Relaxed structures: Pt(111) on YAlO3(100) (orthorhombic perovskite structure)

The metal film is strained to fit the substrate, and the learned potential PET-MAD placed it. DFT then relaxed the substrate's upper half and the film's two nearest planes, with the rest of the film rigid.

The substrate's slab alone (16 Al, 48 O and 16 Y atoms), relaxed in r2SCAN+rVV10:
80
Lattice="-7.3621 0 0 0 -10.337 0 0 0 29.6795" pbc="T T F"
O -7.245 -8.693 5.5
O -3.8 -8.693 5.5
O -7.245 -3.524 5.5
O -3.8 -3.524 5.5
Y -1.841 -7.895 6.146
Y -1.841 -2.727 6.146
O -5.522 -5.597 6.191
O -5.522 -0.428 6.191
O -1.841 -10.12 6.425
O -1.841 -4.952 6.425
Al -7.26 -10.21 6.499
Al -3.785 -10.21 6.499
Al -7.26 -5.041 6.499
Al -3.785 -5.041 6.499
Y -5.522 -7.782 6.552
Y -5.522 -2.613 6.552
O -3.39 -6.668 7.439
O -0.292 -6.668 7.439
O -3.39 -1.499 7.439
O -0.292 -1.499 7.439
O -7.042 -9.301 8.054
O -4.002 -9.301 8.054
O -7.042 -4.132 8.054
O -4.002 -4.132 8.054
Y -1.841 -5.284 8.748
Y -1.841 -0.115 8.748
O -5.522 -7.305 8.93
O -5.522 -2.137 8.93
Al -7.33 -7.74 9.038
Al -3.714 -7.74 9.038
Al -7.33 -2.571 9.038
Al -3.714 -2.571 9.038
O -1.841 -8.165 9.087
O -1.841 -2.997 9.087
Y -5.522 -10.284 9.427
Y -5.522 -5.116 9.427
O -3.358 -6.236 10.169
O -0.323 -6.236 10.169
O -3.358 -1.067 10.169
O -0.323 -1.067 10.169
O -7.044 -8.815 10.659
O -4 -8.815 10.659
O -7.044 -3.647 10.659
O -4 -3.647 10.659
Y -1.841 -7.703 11.377
Y -1.841 -2.535 11.377
O -5.522 -5.585 11.712
O -5.522 -0.417 11.712
Al -3.65 -10.327 11.772
Al -0.031 -10.327 11.772
Al -3.65 -5.158 11.772
Al -0.031 -5.158 11.772
O -1.841 -9.894 11.88
O -1.841 -4.726 11.88
Y -5.522 -7.869 12.069
Y -5.522 -2.7 12.069
O -3.361 -6.72 12.753
O -0.321 -6.72 12.753
O -3.361 -1.551 12.753
O -0.321 -1.551 12.753
O -7.068 -9.258 13.378
O -3.975 -9.257 13.378
O -7.068 -4.089 13.378
O -3.975 -4.089 13.378
Al -3.577 -7.628 14.31
Al -0.104 -7.628 14.31
Y -1.841 -5.199 14.257
Al -3.577 -2.459 14.31
Al -0.104 -2.459 14.31
Y -1.841 -0.03 14.257
O -5.522 -7.534 14.386
O -5.522 -2.365 14.386
O -1.841 -8.184 14.617
O -1.841 -3.015 14.617
Y -5.522 -5.312 14.677
Y -5.522 -0.143 14.677
O -3.562 -6.113 15.312
O -0.12 -6.113 15.312
O -3.562 -0.945 15.312
O -0.12 -0.945 15.312

The strained film alone (44 Pt atoms), relaxed in r2SCAN+rVV10:
44
Lattice="-7.3621 0 0 0 -10.337 0 0 0 29.6795" pbc="T T F"
Pt -4.979 -9.647 17.67
Pt -2.302 -8.707 17.67
Pt -6.987 -7.767 17.67
Pt -4.31 -6.827 17.67
Pt -1.633 -5.888 17.67
Pt -6.318 -4.948 17.67
Pt -3.641 -4.008 17.67
Pt -0.964 -3.069 17.67
Pt -5.649 -2.129 17.67
Pt -2.971 -1.189 17.67
Pt -0.294 -0.249 17.67
Pt -1.934 -10.305 19.886
Pt -6.619 -9.366 19.886
Pt -3.941 -8.426 19.886
Pt -1.264 -7.486 19.886
Pt -5.949 -6.546 19.886
Pt -3.272 -5.607 19.886
Pt -0.595 -4.667 19.886
Pt -5.28 -3.727 19.886
Pt -2.603 -2.788 19.886
Pt -7.288 -1.848 19.886
Pt -4.611 -0.908 19.886
Pt -3.545 -10.008 22.061
Pt -0.868 -9.068 22.061
Pt -5.553 -8.128 22.061
Pt -2.876 -7.189 22.061
Pt -0.199 -6.249 22.061
Pt -4.884 -5.309 22.061
Pt -2.207 -4.369 22.061
Pt -6.891 -3.43 22.061
Pt -4.214 -2.49 22.061
Pt -1.537 -1.55 22.061
Pt -6.222 -0.61 22.061
Pt -5.107 -9.694 24.328
Pt -2.43 -8.755 24.328
Pt -7.114 -7.815 24.328
Pt -4.437 -6.875 24.328
Pt -1.76 -5.936 24.328
Pt -6.445 -4.996 24.328
Pt -3.768 -4.056 24.328
Pt -1.091 -3.116 24.328
Pt -5.776 -2.177 24.328
Pt -3.099 -1.237 24.328
Pt -0.422 -0.297 24.328
